Relaxed structures from a DFT study of C on N's site in BN (F-43m)

They can include metastable forms and reference structures, such as a clean host or a free molecule. Learned potentials proposed many of the starting structures, and made any amorphous part.

A periodic cell (B256CN255, net moment 1 μB), relaxed in r2SCAN:
512
Lattice="0 14.4384 0 0 0 -14.4384 -14.4384 0 0" pbc="T T T"
N -13.552 6.319 -13.555
N -11.734 8.138 -13.555
N -11.732 0.902 -13.536
N -8.122 0.903 -13.536
N -4.513 0.903 -13.537
N -0.904 0.901 -13.537
N -13.538 2.705 -13.538
N -9.928 2.709 -13.535
N -6.318 2.708 -13.536
N -2.709 2.707 -13.537
N -11.737 4.514 -13.535
N -8.124 4.514 -13.535
N -4.513 4.512 -13.536
N -0.906 4.51 -13.538
N -9.93 6.322 -13.534
N -6.317 6.318 -13.536
N -2.708 6.317 -13.537
N -8.12 8.123 -13.537
N -4.512 8.122 -13.537
N -0.906 8.123 -13.539
N -13.538 9.93 -13.539
N -9.925 9.93 -13.538
N -6.316 9.928 -13.537
N -2.709 9.928 -13.537
N -11.732 11.732 -13.537
N -8.121 11.733 -13.537
N -4.513 11.732 -13.537
N -0.904 11.732 -13.537
N -13.537 13.536 -13.537
N -9.927 13.537 -13.536
N -6.317 13.537 -13.537
N -2.709 13.536 -13.537
B -10.792 5.375 -12.674
B -12.634 7.22 -12.665
B -12.635 -0.001 -12.633
B -9.025 0 -12.633
B -5.415 0 -12.634
B -1.806 0 -12.634
B -10.832 1.803 -12.631
B -7.219 1.804 -12.635
B -3.611 1.805 -12.634
B -0.003 1.803 -12.634
B -12.642 3.606 -12.629
B -9.018 3.603 -12.638
B -5.414 3.611 -12.633
B -1.807 3.608 -12.635
B -7.218 5.417 -12.631
B -3.61 5.415 -12.634
B 0.001 5.414 -12.635
B -9.021 7.227 -12.628
B -5.414 7.221 -12.633
B -1.804 7.22 -12.634
B -10.828 9.024 -12.635
B -7.218 9.027 -12.634
B -3.61 9.025 -12.634
B -0.003 9.027 -12.638
B -12.634 10.828 -12.634
B -9.023 10.831 -12.634
B -5.414 10.83 -12.634
B -1.807 10.83 -12.635
B -10.829 12.633 -12.634
B -7.219 12.635 -12.634
B -3.611 12.634 -12.634
B -0.001 12.634 -12.634
N -13.538 0.901 -11.731
N -9.927 0.903 -11.731
N -6.318 0.903 -11.732
N -2.71 0.901 -11.732
N -11.733 2.706 -11.73
N -8.123 2.708 -11.731
N -4.513 2.708 -11.732
N -0.909 2.701 -11.732
N -13.552 4.494 -11.73
N -9.93 4.515 -11.726
N -6.317 4.513 -11.731
N -2.708 4.512 -11.732
N -8.121 6.319 -11.73
N -4.512 6.317 -11.731
N -0.902 6.316 -11.732
C -11.774 6.36 -11.688
N -13.547 8.133 -11.729
N -9.908 8.138 -11.729
N -6.316 8.123 -11.731
N -2.708 8.122 -11.732
N -11.731 9.926 -11.732
N -8.116 9.933 -11.731
N -4.512 9.928 -11.732
N -0.905 9.929 -11.732
N -13.537 11.732 -11.732
N -9.926 11.732 -11.732
N -6.316 11.734 -11.732
N -2.709 11.732 -11.732
N -11.732 13.536 -11.731
N -8.122 13.537 -11.732
N -4.513 13.537 -11.732
N -0.904 13.536 -11.732
B -10.83 -0.001 -10.828
B -7.22 0 -10.829
B -3.611 0 -10.829
B -0.002 -0.001 -10.829
B -12.637 1.803 -10.827
B -9.025 1.804 -10.827
B -5.415 1.805 -10.829
B -1.808 1.802 -10.829
B -10.835 3.606 -10.822
B -7.219 3.611 -10.827
B -3.61 3.61 -10.829
B -0.006 3.602 -10.831
B -12.634 5.384 -10.829
B -9.021 5.421 -10.822
B -5.414 5.416 -10.828
B -1.804 5.414 -10.829
B -14.436 7.218 -10.83
B -10.801 7.221 -10.828
B -7.218 7.222 -10.827
B -3.609 7.22 -10.829
B -12.633 9.022 -10.83
B -9.017 9.031 -10.83
B -5.414 9.025 -10.829
B -1.805 9.025 -10.829
B -10.829 10.828 -10.829
B -7.217 10.832 -10.829
B -3.61 10.83 -10.829
B -0.001 10.829 -10.829
B -12.634 12.633 -10.829
B -9.024 12.634 -10.829
B -5.414 12.635 -10.829
B -1.806 12.634 -10.829
N -11.732 0.901 -9.926
N -8.122 0.902 -9.926
N -4.513 0.903 -9.927
N -0.905 0.901 -9.926
N -13.539 2.702 -9.924
N -9.926 2.705 -9.925
N -6.317 2.707 -9.926
N -2.709 2.706 -9.926
N -11.734 4.493 -9.911
N -8.12 4.511 -9.925
N -4.512 4.512 -9.926
N -0.906 4.51 -9.925
N -13.547 6.32 -9.915
N -9.908 6.319 -9.91
N -6.316 6.317 -9.926
N -2.708 6.317 -9.927
N -11.734 8.134 -9.914
N -8.117 8.124 -9.924
N -4.512 8.122 -9.926
N -0.905 8.123 -9.926
N -13.538 9.929 -9.925
N -9.924 9.93 -9.925
N -6.315 9.928 -9.926
N -2.708 9.927 -9.926
N -11.732 11.732 -9.926
N -8.121 11.733 -9.926
N -4.512 11.732 -9.927
N -0.904 11.732 -9.926
N -13.537 13.536 -9.926
N -9.927 13.536 -9.926
N -6.317 13.537 -9.927
N -2.708 13.536 -9.927
B -12.635 -0.001 -9.023
B -9.024 0 -9.024
B -5.415 0 -9.024
B -1.806 0 -9.024
B -10.83 1.803 -9.022
B -7.22 1.805 -9.024
B -3.611 1.805 -9.024
B -0.002 1.803 -9.023
B -12.633 3.602 -9.018
B -9.024 3.61 -9.022
B -5.414 3.61 -9.024
B -1.806 3.609 -9.024
B -10.828 5.414 -9.025
B -7.218 5.415 -9.022
B -3.61 5.415 -9.024
B -0.003 5.411 -9.022
B -12.633 7.219 -9.027
B -9.017 7.218 -9.018
B -5.414 7.22 -9.023
B -1.805 7.219 -9.024
B -10.826 9.027 -9.021
B -7.218 9.025 -9.023
B -3.61 9.025 -9.024
B 0 9.024 -9.025
B -12.634 10.83 -9.024
B -9.023 10.83 -9.024
B -5.414 10.83 -9.024
B -1.806 10.829 -9.024
B -10.829 12.634 -9.024
B -7.219 12.634 -9.024
B -3.61 12.634 -9.024
B -0.001 12.634 -9.024
N -13.537 0.901 -8.12
N -9.926 0.901 -8.121
N -6.317 0.903 -8.122
N -2.708 0.902 -8.122
N -11.732 2.701 -8.116
N -8.121 2.707 -8.121
N -4.513 2.707 -8.121
N -0.904 2.706 -8.121
N -13.538 4.51 -8.119
N -9.925 4.51 -8.119
N -6.316 4.512 -8.121
N -2.709 4.512 -8.121
N -11.731 6.317 -8.122
N -8.116 6.317 -8.116
N -4.512 6.317 -8.121
N -0.906 6.317 -8.119
N -13.538 8.123 -8.12
N -9.924 8.124 -8.119
N -6.315 8.123 -8.12
N -2.708 8.122 -8.121
N -11.732 9.93 -8.119
N -8.121 9.928 -8.121
N -4.512 9.927 -8.121
N -0.903 9.927 -8.121
N -13.537 11.732 -8.121
N -9.926 11.733 -8.121
N -6.317 11.732 -8.122
N -2.708 11.732 -8.122
N -11.732 13.536 -8.121
N -8.122 13.537 -8.121
N -4.513 13.536 -8.122
N -0.904 13.536 -8.121
B -10.829 0 -7.218
B -7.219 0 -7.219
B -3.61 0 -7.219
B -0.001 0 -7.219
B -12.634 1.802 -7.217
B -9.024 1.805 -7.219
B -5.415 1.805 -7.219
B -1.806 1.805 -7.219
B -10.829 3.608 -7.218
B -7.219 3.61 -7.219
B -3.61 3.609 -7.219
B -0.001 3.609 -7.219
B -12.634 5.414 -7.221
B -9.023 5.414 -7.218
B -5.414 5.415 -7.219
B -1.807 5.414 -7.218
B -10.829 7.22 -7.221
B -7.217 7.219 -7.217
B -3.61 7.22 -7.219
B -0.001 7.219 -7.219
B -12.634 9.025 -7.219
B -9.023 9.025 -7.219
B -5.414 9.025 -7.219
B -1.806 9.024 -7.219
B -10.828 10.831 -7.218
B -7.219 10.83 -7.219
B -3.61 10.829 -7.219
B -0.001 10.829 -7.219
B -12.634 12.634 -7.219
B -9.024 12.634 -7.219
B -5.415 12.634 -7.219
B -1.806 12.634 -7.219
N -11.732 0.901 -6.315
N -8.122 0.903 -6.316
N -4.513 0.903 -6.317
N -0.903 0.902 -6.317
N -13.537 2.706 -6.316
N -9.926 2.707 -6.315
N -6.317 2.707 -6.316
N -2.708 2.707 -6.317
N -11.732 4.512 -6.317
N -8.121 4.512 -6.315
N -4.513 4.512 -6.316
N -0.904 4.512 -6.316
N -13.537 6.317 -6.317
N -9.926 6.317 -6.317
N -6.316 6.317 -6.315
N -2.709 6.317 -6.316
N -11.732 8.122 -6.317
N -8.121 8.122 -6.316
N -4.512 8.122 -6.316
N -0.904 8.122 -6.317
N -13.537 9.928 -6.317
N -9.926 9.928 -6.316
N -6.317 9.927 -6.317
N -2.708 9.927 -6.317
N -11.732 11.733 -6.316
N -8.122 11.732 -6.317
N -4.512 11.732 -6.317
N -0.903 11.732 -6.317
N -13.537 13.536 -6.316
N -9.926 13.536 -6.316
N -6.317 13.537 -6.317
N -2.708 13.536 -6.317
B -12.634 0 -5.414
B -9.024 0 -5.414
B -5.415 0 -5.415
B -1.806 0 -5.415
B -10.829 1.805 -5.414
B -7.219 1.805 -5.415
B -3.61 1.805 -5.415
B -0.001 1.805 -5.414
B -12.634 3.61 -5.415
B -9.024 3.61 -5.414
B -5.415 3.61 -5.414
B -1.806 3.609 -5.415
B -10.829 5.415 -5.415
B -7.219 5.415 -5.414
B -3.611 5.414 -5.414
B -0.001 5.415 -5.415
B -12.634 7.22 -5.416
B -9.024 7.22 -5.415
B -5.414 7.22 -5.414
B -1.806 7.22 -5.415
B -10.829 9.025 -5.415
B -7.219 9.025 -5.414
B -3.61 9.024 -5.415
B -0.001 9.025 -5.415
B -12.634 10.83 -5.415
B -9.024 10.83 -5.415
B -5.415 10.829 -5.415
B -1.806 10.829 -5.415
B -10.829 12.635 -5.414
B -7.219 12.634 -5.415
B -3.61 12.634 -5.415
B -0.001 12.634 -5.415
N -13.537 0.903 -4.512
N -9.927 0.903 -4.512
N -6.317 0.903 -4.512
N -2.708 0.903 -4.512
N -11.732 2.707 -4.512
N -8.122 2.707 -4.512
N -4.513 2.707 -4.512
N -0.904 2.707 -4.512
N -13.537 4.512 -4.513
N -9.927 4.512 -4.512
N -6.317 4.512 -4.512
N -2.709 4.512 -4.512
N -11.732 6.317 -4.513
N -8.122 6.317 -4.512
N -4.513 6.317 -4.512
N -0.904 6.317 -4.513
N -13.537 8.122 -4.513
N -9.927 8.122 -4.513
N -6.317 8.122 -4.512
N -2.708 8.122 -4.513
N -11.732 9.928 -4.513
N -8.122 9.927 -4.512
N -4.513 9.927 -4.512
N -0.904 9.927 -4.513
N -13.537 11.732 -4.513
N -9.926 11.732 -4.512
N -6.317 11.732 -4.512
N -2.708 11.732 -4.512
N -11.732 13.537 -4.512
N -8.122 13.537 -4.512
N -4.513 13.536 -4.512
N -0.903 13.536 -4.512
B -10.829 0 -3.61
B -7.219 0 -3.61
B -3.61 0 -3.61
B -0.001 0 -3.61
B -12.635 1.805 -3.61
B -9.024 1.805 -3.61
B -5.415 1.805 -3.61
B -1.806 1.805 -3.61
B -10.83 3.61 -3.611
B -7.219 3.609 -3.61
B -3.611 3.61 -3.61
B -0.001 3.61 -3.611
B -12.635 5.416 -3.611
B -9.025 5.415 -3.611
B -5.415 5.414 -3.61
B -1.806 5.415 -3.611
B -10.83 7.221 -3.611
B -7.22 7.22 -3.61
B -3.611 7.22 -3.61
B -0.002 7.22 -3.611
B -12.635 9.026 -3.611
B -9.024 9.025 -3.611
B -5.415 9.025 -3.61
B -1.806 9.025 -3.611
B -10.829 10.83 -3.611
B -7.219 10.83 -3.61
B -3.61 10.829 -3.61
B -0.001 10.83 -3.611
B -12.634 12.635 -3.61
B -9.024 12.634 -3.61
B -5.415 12.634 -3.61
B -1.806 12.634 -3.61
N -11.732 0.903 -2.707
N -8.122 0.903 -2.707
N -4.513 0.903 -2.708
N -0.903 0.903 -2.708
N -13.537 2.707 -2.708
N -9.927 2.708 -2.707
N -6.318 2.708 -2.707
N -2.709 2.707 -2.708
N -11.732 4.513 -2.708
N -8.122 4.512 -2.707
N -4.513 4.512 -2.708
N -0.904 4.512 -2.709
N -13.538 6.317 -2.709
N -9.927 6.318 -2.708
N -6.318 6.317 -2.707
N -2.71 6.317 -2.709
N -11.732 8.123 -2.709
N -8.122 8.122 -2.708
N -4.513 8.122 -2.708
N -0.905 8.123 -2.71
N -13.537 9.928 -2.71
N -9.926 9.928 -2.709
N -6.317 9.927 -2.708
N -2.708 9.927 -2.708
N -11.732 11.734 -2.709
N -8.122 11.732 -2.708
N -4.513 11.732 -2.708
N -0.903 11.732 -2.708
N -13.537 13.537 -2.708
N -9.927 13.537 -2.708
N -6.317 13.537 -2.708
N -2.708 13.537 -2.708
B -12.635 0 -1.805
B -9.024 0 -1.806
B -5.415 0 -1.806
B -1.806 0 -1.805
B -10.829 1.804 -1.807
B -7.219 1.804 -1.806
B -3.61 1.805 -1.806
B -0.001 1.805 -1.805
B -12.636 3.611 -1.807
B -9.023 3.609 -1.808
B -5.415 3.609 -1.806
B -1.806 3.61 -1.806
B -10.832 5.417 -1.807
B -7.219 5.414 -1.806
B -3.611 5.415 -1.806
B -0.003 5.415 -1.807
B -12.637 7.222 -1.808
B -9.025 7.222 -1.807
B -5.415 7.22 -1.805
B -1.808 7.219 -1.808
B -10.83 9.027 -1.807
B -7.22 9.025 -1.805
B -3.611 9.025 -1.806
B -0.002 9.025 -1.807
B -12.634 10.832 -1.808
B -9.024 10.83 -1.806
B -5.415 10.83 -1.805
B -1.806 10.83 -1.806
B -10.829 12.635 -1.806
B -7.219 12.634 -1.806
B -3.61 12.634 -1.806
B -0.001 12.634 -1.806
N -13.537 0.902 -0.903
N -9.927 0.903 -0.903
N -6.318 0.903 -0.903
N -2.709 0.903 -0.903
N -11.732 2.707 -0.903
N -8.123 2.708 -0.902
N -4.514 2.707 -0.903
N -0.904 2.707 -0.904
N -13.538 4.511 -0.905
N -9.928 4.513 -0.902
N -6.318 4.512 -0.902
N -2.709 4.512 -0.904
N -11.733 6.319 -0.905
N -8.123 6.318 -0.903
N -4.513 6.317 -0.903
N -0.909 6.317 -0.909
N -13.539 8.124 -0.908
N -9.926 8.123 -0.905
N -6.317 8.122 -0.903
N -2.709 8.122 -0.904
N -11.732 9.933 -0.909
N -8.121 9.928 -0.904
N -4.513 9.927 -0.903
N -0.904 9.928 -0.904
N -13.537 11.733 -0.904
N -9.926 11.733 -0.904
N -6.317 11.732 -0.903
N -2.708 11.732 -0.903
N -11.732 13.537 -0.903
N -8.122 13.537 -0.903
N -4.513 13.537 -0.903
N -0.904 13.537 -0.903
B -10.83 0 0
B -7.219 0 -0.001
B -3.611 0 -0.001
B -0.001 0 -0.001
B -12.636 1.804 0
B -9.023 1.803 -0.002
B -5.415 1.805 -0.001
B -1.806 1.805 -0.001
B -10.826 3.602 -0.008
B -7.217 3.609 -0.002
B -3.611 3.61 -0.001
B -0.003 3.61 -0.001
B -12.642 5.42 -0.005
B -9.018 5.411 -0.007
B -5.414 5.415 0
B -1.807 5.414 -0.002
B -10.835 7.227 -0.005
B -7.219 7.222 0.001
B -3.61 7.22 0
B -0.006 7.218 -0.008
B -12.633 9.031 -0.008
B -9.024 9.026 -0.001
B -5.414 9.025 0
B -1.806 9.025 -0.002
B -10.829 10.831 -0.002
B -7.219 10.83 -0.001
B -3.61 10.83 -0.001
B -0.001 10.83 -0.002
B -12.634 12.634 -0.001
B -9.024 12.634 -0.001
B -5.415 12.634 -0.001
B -1.806 12.634 -0.001
